Relaxed surfaces of Cu2SiZnS2Se2 (C2)

Miller indices refer to the conventional cell with roughly a = 7.6 Å, b = 10.6 Å, c = 5.4 Å, beta = 135.0°. A slab's termination, or an adsorbate's site, needn't be the most stable one. Unless it was free, the lattice is the bulk crystal's, which may come from another functional.

A (20-1) slab (12 Cu, 12 S, 12 Se, 6 Si and 6 Zn atoms), relaxed in r2SCAN+rVV10:
48
Lattice="7.6611 0 0 0 10.6074 0 0 0 25.4941" pbc="T T F"
S 7.412 4.302 7.02
S 3.848 9.637 7.085
Cu 1.172 2.882 7.652
Zn 2.475 8.207 7.867
Se 5.607 1.575 8.598
Se 5.823 6.84 8.705
Si 7.471 5.259 8.844
Si 3.93 0.121 8.905
Se 1.87 1.232 8.977
Se 1.879 6.386 9.036
Cu 7.326 0.365 9.55
Cu 4.077 5.553 9.526
Cu 5.812 2.699 10.689
S 7.559 4.158 10.734
Cu 1.994 8.139 10.709
S 3.826 9.486 10.715
Zn 1.801 2.811 10.825
Zn 5.684 8.052 10.798
S 3.857 3.963 11.037
S 0.014 9.329 10.99
Se 5.818 1.348 12.69
Si 3.809 5.28 12.744
Cu 7.648 5.303 12.743
Se 1.984 6.671 12.683
Si 7.653 10.584 12.75
Cu 3.814 -0.001 12.751
Se 1.817 1.368 12.811
Se 5.644 6.651 12.804
S 3.787 4.025 14.504
S 7.605 9.267 14.457
Zn 5.778 2.748 14.696
Zn 2 8.115 14.669
Cu 1.807 2.836 14.785
S 7.636 4.182 14.779
Cu 5.65 8.002 14.805
S 3.903 9.462 14.76
Cu 4.137 5.669 15.944
Cu 7.385 0.249 15.968
Se 1.922 1.082 16.458
Se 1.931 6.536 16.517
Si 7.533 5.424 16.589
Si 3.991 10.563 16.65
Se 5.639 1.536 16.789
Se 5.855 6.879 16.896
Zn 1.326 2.904 17.627
Cu 2.629 8.186 17.842
S 7.614 4.333 18.409
S 4.05 9.606 18.474

A (20-1) slab (20 Cu, 20 S, 20 Se, 10 Si and 10 Zn atoms), relaxed in r2SCAN+rVV10 with the first 28 atoms held:
80
Lattice="7.6611 0 0 0 10.6074 0 0 0 33.0635" pbc="T T F"
Se 1.853 1.384 12.793
Se 5.684 6.688 12.793
S 3.795 4.138 14.524
S 7.626 9.442 14.524
Zn 5.724 2.831 14.639
Cu 1.893 2.926 14.639
Zn 1.893 8.134 14.639
Cu 5.724 8.23 14.639
S 7.652 4.138 14.755
S 3.822 9.442 14.755
Si 3.801 0.072 16.532
Se 1.933 1.384 16.486
Cu 3.801 5.275 16.532
Si 7.632 5.376 16.532
Se 5.764 6.688 16.486
Cu 7.632 10.579 16.532
Se 5.669 1.384 16.578
Se 1.839 6.688 16.578
S 7.611 4.138 18.308
S 3.781 9.442 18.308
Zn 1.878 2.831 18.424
Cu 5.709 2.926 18.424
Zn 5.709 8.134 18.424
Cu 1.878 8.23 18.424
S 3.807 4.138 18.54
S 7.637 9.442 18.54
Se 5.749 1.384 20.27
Se 1.918 6.688 20.27
S 7.459 4.339 7.001
S 3.87 9.663 7.072
Cu 1.196 2.901 7.643
Zn 2.505 8.214 7.832
Se 5.621 1.601 8.587
Se 5.841 6.861 8.688
Si 7.499 5.287 8.829
Si 3.941 0.147 8.895
Se 1.882 1.255 8.978
Se 1.89 6.438 9.061
Cu 4.09 5.591 9.53
Cu 7.331 0.397 9.567
Cu 5.817 2.74 10.669
S 7.578 4.179 10.718
Cu 1.99 8.197 10.735
S 3.845 9.501 10.697
Zn 1.83 2.847 10.824
Zn 5.706 8.073 10.781
S 0.017 9.373 11.026
S 3.875 4.019 11.063
Se 5.799 1.388 12.668
Cu 0 5.292 12.741
Se 1.971 6.701 12.68
Cu 3.83 10.59 12.742
Si 7.656 0.06 12.761
Si 3.827 5.359 12.76
Si 7.606 0.056 20.304
Cu 7.603 5.286 20.322
Si 3.777 5.363 20.303
Cu 3.772 10.596 20.323
Se 1.8 1.397 20.383
Se 5.634 6.691 20.396
S 3.755 4.069 22.037
S 7.558 9.323 22
Zn 1.941 8.15 22.24
Zn 5.726 2.769 22.283
Cu 1.782 2.893 22.328
S 3.855 9.483 22.346
S 7.588 4.197 22.367
Cu 5.616 8.044 22.395
Cu 7.342 0.287 23.533
Cu 4.101 5.701 23.497
Se 1.882 1.135 24.003
Se 1.89 6.559 24.086
Si 7.491 5.451 24.169
Si 3.934 10.591 24.235
Se 5.592 1.557 24.376
Se 5.812 6.904 24.477
Zn 1.267 2.91 25.231
Cu 2.575 8.205 25.421
S 7.563 4.36 25.992
S 3.974 9.642 26.062
